Relaxed surfaces of HgZn2Si3As6 (I212121)

Miller indices refer to the conventional cell with roughly a = 17.1 Å, b = 5.7 Å, c = 10.9 Å. A slab's termination, or an adsorbate's site, needn't be the most stable one. Unless it was free, the lattice is the bulk crystal's, which may come from another functional.

A (301) slab (36 As, 6 Hg, 18 Si and 12 Zn atoms), relaxed in r2SCAN with the first 39 atoms held:
72
Lattice="5.702 0 0 2.851 18.5525 0 0 0 30.6681" pbc="T T F"
As 2.851 5.628 11.353
As 5.702 11.859 11.443
As 2.851 18.067 11.487
Hg 1.426 7.672 12.132
Zn 4.263 1.392 12.187
Zn 4.29 13.757 12.18
As 5.877 3.174 12.756
As 3.026 9.591 12.85
As 5.74 15.659 12.803
Zn 7.114 11.373 13.419
Zn 4.29 17.561 13.426
Hg 4.277 5.093 13.473
As 2.851 13.251 14.119
As 2.851 0.905 14.163
As 5.702 7.136 14.253
Si 7.112 15.078 14.643
Si 1.426 2.715 14.71
Si 4.292 8.951 14.753
As 2.676 17.003 15.212
As 5.664 10.791 15.334
As 2.676 4.578 15.456
Si 4.292 12.631 15.916
Si 4.277 0.314 15.958
Si 1.41 6.503 16.025
As 5.702 14.445 16.415
As 5.702 2.123 16.505
As 2.851 8.33 16.549
Zn 4.29 4.02 17.242
Zn 7.114 10.208 17.249
Hg 4.277 16.488 17.195
As 3.026 11.991 17.818
As 5.74 5.923 17.865
As 5.877 18.407 17.912
Zn 1.412 1.637 18.481
Zn 4.29 7.825 18.489
Hg 7.128 13.909 18.536
As 2.851 3.515 19.181
As 5.702 9.722 19.225
As 2.851 15.953 19.315
As 0.578 0.867 7.612
Hg 7.272 17.794 7.947
Zn 4.809 2.392 8.856
As 5.947 4.55 9.021
As 2.881 10.61 9.123
As 5.491 16.542 9.206
Si 1.461 0.044 9.651
As 5.66 8.259 9.952
Si 4.705 6.177 10.14
Si 1.902 12.317 10.243
As 2.846 14.411 10.19
As 2.857 1.9 10.268
Si 1.515 3.746 10.846
Si 4.28 10.007 10.843
Si 7.125 16.182 10.948
Si 1.412 5.392 19.712
Si 4.289 11.54 19.787
Si 7.166 17.783 19.799
As 5.649 1.117 20.415
As 2.839 7.156 20.515
Si 1.797 9.179 20.511
As 5.542 13.39 20.554
Si 4.291 3.004 21.022
Si 4.179 15.257 21.132
As 5.48 5.055 21.462
As 3.034 10.786 21.647
As 5.607 17.162 21.561
Zn 7.56 12.92 21.844
Zn 1.819 0.859 21.949
Zn 7.265 16.018 22.734
Hg 1.571 3.888 22.769
As 3.429 2.251 23.115
As 3.238 14.515 23.163

A (302) slab (72 As, 12 Hg, 36 Si and 24 Zn atoms), relaxed in r2SCAN:
144
Lattice="5.702 0 0 0 47.4953 0 0 0 24.3154" pbc="T T F"
As 5.62 9.049 6.498
As 5.344 21.351 6.73
As 0.136 25.182 6.82
As 0.364 13.61 6.889
As 0.196 29.252 6.96
As 0.04 40.929 7.019
As 5.625 5.391 7.125
As 0.041 17.52 7.119
As 5.597 37.174 7.138
As 0.352 44.869 7.079
As 0.135 1.737 7.286
Hg 4.763 11.408 7.26
As 0.05 33.389 7.262
Zn 4.588 15.372 7.609
Si 4.693 23.422 7.641
Zn 4.696 27.237 7.584
Si 4.613 7.418 7.675
Si 4.501 19.388 7.729
Zn 4.639 31.193 7.675
Hg 4.572 46.883 7.664
Si 4.625 39.177 7.848
Zn 4.675 43.005 7.791
Si 4.549 35.255 7.903
Si 4.546 3.523 7.955
Hg 1.319 21.605 8.784
Hg 1.138 9.511 8.89
Si 1.282 13.494 9.024
As 2.62 19.333 8.983
Zn 1.263 25.455 9.028
Si 1.29 29.276 8.994
As 2.605 31.272 9.008
As 2.754 11.611 9.092
As 2.713 15.409 9.134
Si 1.36 17.325 9.079
As 2.783 27.393 9.147
Zn 1.368 5.516 9.205
As 2.871 7.467 9.224
As 2.958 23.574 9.194
Si 1.373 33.259 9.216
Zn 1.36 37.242 9.212
Zn 1.28 41.194 9.202
Si 1.278 45.079 9.2
Si 1.32 1.532 9.324
As 2.724 3.479 9.346
As 2.734 35.213 9.286
As 2.816 39.208 9.329
As 2.749 43.194 9.342
As 2.606 47.06 9.366
As 5.602 13.445 11.004
As 5.687 29.205 10.995
As 5.436 9.576 11.141
Si 4.113 11.569 11.066
Zn 4.159 15.448 11.132
As 0.056 17.347 11.055
Hg 4.244 19.462 11.111
As 5.656 21.652 11.115
As 5.577 25.426 11.098
Si 4.204 27.371 11.082
Hg 4.168 31.33 11.094
As 5.598 5.692 11.208
Si 4.151 7.582 11.211
Si 4.202 23.493 11.212
As 0.107 33.396 11.213
As 5.617 37.339 11.22
As 5.456 41.23 11.186
As 5.614 45.113 11.175
As 5.649 1.621 11.272
Zn 4.231 3.634 11.342
Zn 4.247 35.295 11.288
Si 4.173 39.23 11.291
Si 4.161 43.231 11.261
Zn 4.152 47.131 11.294
Zn 1.38 9.633 12.974
As 2.798 11.646 13.043
Zn 1.301 13.632 13.021
Si 1.322 21.533 13.025
Zn 1.396 25.468 13.027
Si 1.3 5.686 13.104
As 2.747 7.575 13.107
As 2.763 15.65 13.14
Si 1.31 17.532 13.055
As 2.605 19.533 13.13
As 2.766 23.423 13.096
As 2.958 27.367 13.102
Si 1.351 37.27 13.103
Si 1.262 1.698 13.25
As 2.585 3.691 13.174
Hg 1.317 29.433 13.221
Si 1.353 33.392 13.233
As 2.726 35.337 13.217
As 2.805 39.111 13.2
Hg 1.393 41.301 13.205
Zn 1.308 45.315 13.183
As 2.836 31.558 13.32
As 2.907 43.416 13.261
As 2.751 47.318 13.311
As 5.457 13.703 14.949
As 5.575 9.788 14.97
Si 4.171 11.735 14.991
As 5.6 17.569 14.973
As 5.667 21.555 14.986
As 5.585 25.55 15.03
As 0.02 5.801 15.092
Zn 4.219 7.751 15.11
Si 4.129 15.684 15.115
Zn 4.131 19.569 15.113
Zn 4.211 23.521 15.104
Si 4.224 27.504 15.099
As 0.107 37.189 15.121
As 5.605 1.657 15.224
As 5.634 33.37 15.169
Si 4.211 43.438 15.236
As 5.564 45.354 15.182
As 5.456 29.491 15.308
Si 4.141 31.487 15.321
Zn 4.114 35.308 15.288
As 5.471 41.43 15.333
Si 4.133 47.269 15.292
Hg 3.989 3.756 15.425
Hg 4.17 39.158 15.532
Si 1.695 9.745 16.361
Si 1.698 25.508 16.413
Zn 1.824 17.758 16.525
Si 1.774 21.586 16.468
Si 1.762 5.849 16.641
Zn 1.788 29.569 16.641
Si 1.65 41.375 16.586
Hg 1.721 13.88 16.652
Zn 1.845 33.525 16.731
Si 1.842 37.341 16.674
Zn 1.737 45.391 16.706
As 2.986 11.53 17.029
Hg 1.912 1.86 17.055
As 2.901 27.374 17.054
As 2.774 7.876 17.19
As 3.204 15.894 17.236
As 2.746 23.588 17.178
As 2.892 43.243 17.196
As 2.891 19.833 17.296
As 3.047 31.511 17.355
As 3.215 47.153 17.426
As 2.987 35.581 17.495
As 2.493 39.412 17.585
As 2.769 4.219 17.818

A (310) slab (36 As, 6 Hg, 18 Si and 12 Zn atoms), relaxed in r2SCAN with the first 24 atoms held:
72
Lattice="10.9736 0 0 -5.4868 12.0999 0 0 0 24.5615" pbc="T T F"
As 8.23 5.179 11.103
As 2.743 1.074 11.175
Zn 1.4 7.036 11.244
Si 6.851 7.081 11.196
As 2.743 9.105 11.21
Si 1.39 3.015 11.25
Hg 6.777 3.015 11.25
As 2.743 4.956 11.325
As -2.743 9.025 11.29
Si 1.364 11.049 11.305
Zn -4.087 11.094 11.257
As 8.23 0.851 11.397
As 5.405 6.99 13.075
As 0.081 2.822 13.21
Si -1.364 9.118 13.234
As 0 11.053 13.24
Si 9.609 0.942 13.3
Zn 4.087 0.99 13.254
Hg -1.29 5.03 13.267
Si 4.096 5.03 13.267
As 0.081 7.238 13.324
Zn 4.087 9.07 13.279
As 5.487 11.107 13.294
As 5.405 3.07 13.458
As 8.276 1.243 6.554
As 2.882 5.065 6.885
As -2.553 9.12 6.891
As 2.873 0.823 7.222
As 8.395 4.95 7.201
As 3.016 8.797 7.169
Hg 1.779 11.131 7.452
Si 7.24 2.935 7.659
Zn 1.803 3.046 7.699
Si 1.817 6.851 7.743
Zn 7.281 7.137 7.685
Si -3.674 10.878 7.748
Hg 9.402 1.085 8.995
As 5.354 3 9.014
Si 4.108 0.976 9.218
Si -1.333 5.114 9.199
Zn 3.987 5.098 9.161
As -0.004 7.082 9.184
Si 4.124 9.039 9.247
Zn -1.454 9.138 9.158
As 5.481 10.995 9.183
As 0.022 3.17 9.338
As 5.463 7.084 9.297
As -0.026 11.139 9.392
As 8.217 1.04 15.216
As 2.714 5.106 15.159
As -2.725 9.185 15.158
Si -4.102 11.091 15.247
As 2.708 0.98 15.328
Si 1.403 7.072 15.294
As 2.72 9.056 15.348
Si 6.853 3.006 15.357
Zn 1.324 3.054 15.369
Zn 1.29 11.141 15.376
As 8.15 4.985 15.481
Hg 6.562 7.168 15.48
Si 4.519 0.924 16.792
Zn 10.037 1.001 16.824
Si -0.922 4.785 16.778
Si 4.531 8.91 16.815
Zn 4.428 5.135 16.88
Hg -0.828 9.141 17.01
As 5.583 2.947 17.344
As 0.267 6.753 17.342
As 5.689 10.924 17.281
As 0.189 3.001 17.596
As 0.272 11.373 17.697
As 5.396 7.119 17.908

A (201) slab (48 As, 8 Hg, 24 Si and 16 Zn atoms), relaxed in r2SCAN with the first 35 atoms held:
96
Lattice="5.702 0 0 0 27.8332 0 0 0 27.3897" pbc="T T F"
As 0 16.012 11.241
As 2.851 2.289 11.489
Hg 4.277 18.163 11.636
Si 1.426 4.167 11.698
As 0.175 20.18 11.993
As 2.676 6.135 12.093
Zn 4.263 22.036 12.228
Si 1.41 8.132 12.302
As 2.851 10.024 12.485
As 0 24.01 12.575
Zn 1.412 11.998 12.832
Si 4.261 25.902 12.758
As 5.527 0.065 12.967
As 3.026 13.854 13.067
Si 4.277 2.034 13.362
Hg 1.426 15.871 13.424
As 0 3.912 13.571
As 2.851 18.022 13.819
Zn 4.29 5.912 13.95
Si 1.441 19.897 13.98
As 0.038 7.895 14.217
As 2.813 21.812 14.217
Zn 4.29 9.879 14.484
Si 1.441 23.727 14.454
As 2.851 25.602 14.616
As 0 11.879 14.864
Hg 1.426 27.753 15.011
Si 4.277 13.757 15.072
As 3.026 1.937 15.367
As 5.527 15.725 15.467
Zn 1.412 3.793 15.603
Si 4.261 17.722 15.676
As 2.851 5.767 15.949
As 0 19.614 15.86
Si 1.41 7.659 16.133
As 2.793 26.466 7.088
As 0.364 16.734 7.216
As 2.898 2.521 7.367
As 2.96 6.237 7.381
Si 1.843 0.513 7.905
Zn 4.391 15.325 7.911
As 0.129 20.7 8.06
Si 1.895 4.432 8.214
Zn 4.704 18.542 8.227
As 3.338 10.607 8.391
As 0.021 24.434 8.402
Hg 1.989 8.374 8.498
Si 4.613 22.498 8.907
Si 4.263 26.273 8.858
As 5.631 0.397 9.155
As 2.716 14.398 9.247
Zn 1.707 12.071 9.288
Si 1.333 16.377 9.331
Zn 4.309 2.419 9.462
As 2.679 18.334 9.572
As 0.138 4.329 9.74
Hg 4.094 6.376 9.867
Si 1.437 20.302 9.982
As 2.782 22.235 10.262
As 0.028 8.427 10.364
Si 4.232 10.27 10.523
Zn 1.364 24.258 10.521
As 2.935 26.127 10.828
As 5.603 12.194 10.873
Zn 1.467 0.267 11.121
Si 4.287 14.15 11.086
Zn 4.289 21.603 16.182
As 2.63 9.686 16.345
As 0.202 23.447 16.453
Si 1.355 11.66 16.811
Hg 4.135 25.313 16.91
As 2.844 13.531 16.96
As 5.613 27.517 17.153
Si 4.346 1.66 17.337
Zn 1.364 15.498 17.43
As 0.007 3.571 17.586
As 2.886 17.487 17.592
Si 4.279 5.462 17.864
Zn 1.425 19.436 17.891
As 5.539 7.496 17.952
Hg 4.373 10.106 18.149
As 2.779 21.44 18.159
Zn 4.784 13.594 18.543
Si 1.394 23.376 18.515
Si 1.761 27.262 18.459
As 0.485 11.629 18.987
Si 4.71 17.35 19.048
Zn 1.936 3.335 19.078
As 2.726 25.27 19.132
As 3.06 1.192 19.275
Si 4.67 21.257 19.437
Hg 1.605 6.581 19.468
As 0.128 15.491 19.631
As 3.455 5.034 20.04
As 5.69 19.235 19.967
As 5.609 23.136 20.253

A (012) slab (72 As, 12 Hg, 36 Si and 24 Zn atoms), relaxed in r2SCAN:
144
Lattice="15.8263 0 0 0 17.1175 0 0 0 24.3846" pbc="T T F"
As 6.059 15.494 6.649
As 2.274 15.386 6.84
As 6.037 4.356 6.916
As 5.84 10.206 6.904
As 10.14 10.516 6.925
As 2.212 4.124 7.047
As 10.149 4.431 7.041
As 10.164 15.949 7.049
As 14.215 4.214 7.199
As 2.199 9.897 7.202
As 14.386 10.166 7.303
As 14.297 15.795 7.282
Hg 8.097 9.034 7.546
Hg 12.037 8.924 7.563
Zn 8.189 14.644 7.629
Zn 12.039 3.085 7.743
Zn 8.121 3.261 7.657
Si 4.302 14.528 7.689
Zn 12.101 14.66 7.726
Si 0.286 3.058 7.848
Si 4.264 3.249 7.751
Si 4.219 8.968 7.816
Si 0.353 14.547 7.865
Si 0.307 8.884 8.076
As 0.274 6.803 8.991
Hg 6.411 16.772 8.964
Hg 2.356 16.931 9.05
Si 10.208 5.482 9.1
Zn 2.405 5.597 9.134
Zn 6.303 5.559 9.109
As 12.177 6.822 9.091
Zn 6.251 11.276 9.149
Si 10.192 11.386 9.089
Si 10.219 16.961 9.129
As 8.381 1.377 9.247
As 4.381 1.466 9.233
Si 14.111 5.506 9.181
As 8.328 6.987 9.237
Zn 2.348 11.435 9.183
Si 14.138 11.474 9.24
As 8.244 12.765 9.242
As 12.168 12.758 9.234
As 12.155 1.221 9.303
As 0.223 1.309 9.311
As 4.329 7.133 9.263
As 0.306 12.796 9.342
As 4.319 12.872 9.346
Si 14.113 17.042 9.285
As 6.322 4.116 11.138
As 2.427 4.156 11.146
As 10.217 4.208 11.137
Hg 0.404 8.494 11.069
Si 8.316 8.459 11.136
As 10.117 10.011 11.06
As 10.182 15.542 11.068
Zn 12.213 2.743 11.249
Si 4.351 2.762 11.215
Si 8.305 2.783 11.183
As 14.204 4.226 11.192
Hg 12.187 8.416 11.172
Si 4.372 8.475 11.242
As 6.34 9.797 11.159
As 2.56 9.999 11.213
As 14.2 10.141 11.18
Si 8.297 14.105 11.215
Zn 12.245 14.179 11.242
Zn 0.38 2.79 11.312
As 6.321 15.433 11.262
As 2.446 15.537 11.319
As 14.202 15.713 11.261
Si 4.347 14.13 11.353
Zn 0.353 14.243 11.368
Si 2.425 5.571 13.032
Zn 6.418 5.684 13.017
Zn 10.353 5.62 13.142
As 0.45 6.874 13.123
As 4.325 6.978 13.066
As 8.396 7.154 13.124
Zn 6.391 11.349 13.073
Zn 10.385 11.302 13.136
Si 2.4 17.034 13.143
As 0.432 1.239 13.225
As 4.212 1.44 13.171
As 8.398 1.583 13.205
Si 14.301 5.546 13.169
Si 2.421 11.321 13.169
Si 14.293 11.342 13.202
As 0.45 12.674 13.247
As 4.345 12.715 13.239
As 8.394 12.785 13.193
As 12.381 12.767 13.247
Hg 10.411 16.975 13.213
Si 14.283 17.017 13.249
As 12.481 1.453 13.325
As 12.416 6.983 13.316
Hg 6.368 17.053 13.316
As 6.466 4.238 15.042
As 2.453 4.313 15.039
Si 8.46 2.915 15.144
As 14.354 4.206 15.142
Si 8.485 8.483 15.099
As 10.443 9.78 15.081
As 6.549 9.867 15.073
As 14.217 9.936 15.138
As 14.271 15.545 15.148
As 2.443 15.692 15.121
Zn 0.521 2.717 15.235
Zn 4.424 2.876 15.201
As 10.43 4.199 15.151
As 2.391 10.025 15.152
Si 8.487 14.064 15.203
Si 12.406 2.828 15.295
Hg 4.416 8.372 15.335
Si 12.379 8.402 15.256
Si 12.39 14.041 15.285
Zn 0.469 14.117 15.276
Zn 4.367 14.156 15.251
As 10.421 15.38 15.293
Hg 0.361 8.214 15.421
As 6.498 15.362 15.393
Si 6.465 0.325 16.308
Si 6.419 5.988 16.519
Si 6.486 11.617 16.537
Si 2.553 0.41 16.568
Zn 10.559 11.644 16.642
Si 2.508 11.808 16.633
Si 2.47 5.97 16.695
Zn 10.498 6.101 16.659
Zn 14.477 11.82 16.727
Hg 10.561 0.365 16.821
Hg 14.501 0.476 16.838
Zn 14.409 6.085 16.756
As 8.212 1.607 17.082
As 8.301 7.236 17.103
As 4.573 1.338 17.182
As 8.383 12.773 17.185
As 12.434 7.39 17.336
As 4.56 12.683 17.338
As 12.449 12.99 17.343
As 0.932 1.647 17.48
As 12.458 1.957 17.459
As 4.498 6.827 17.545
As 0.735 12.915 17.469
As 0.713 6.935 17.735
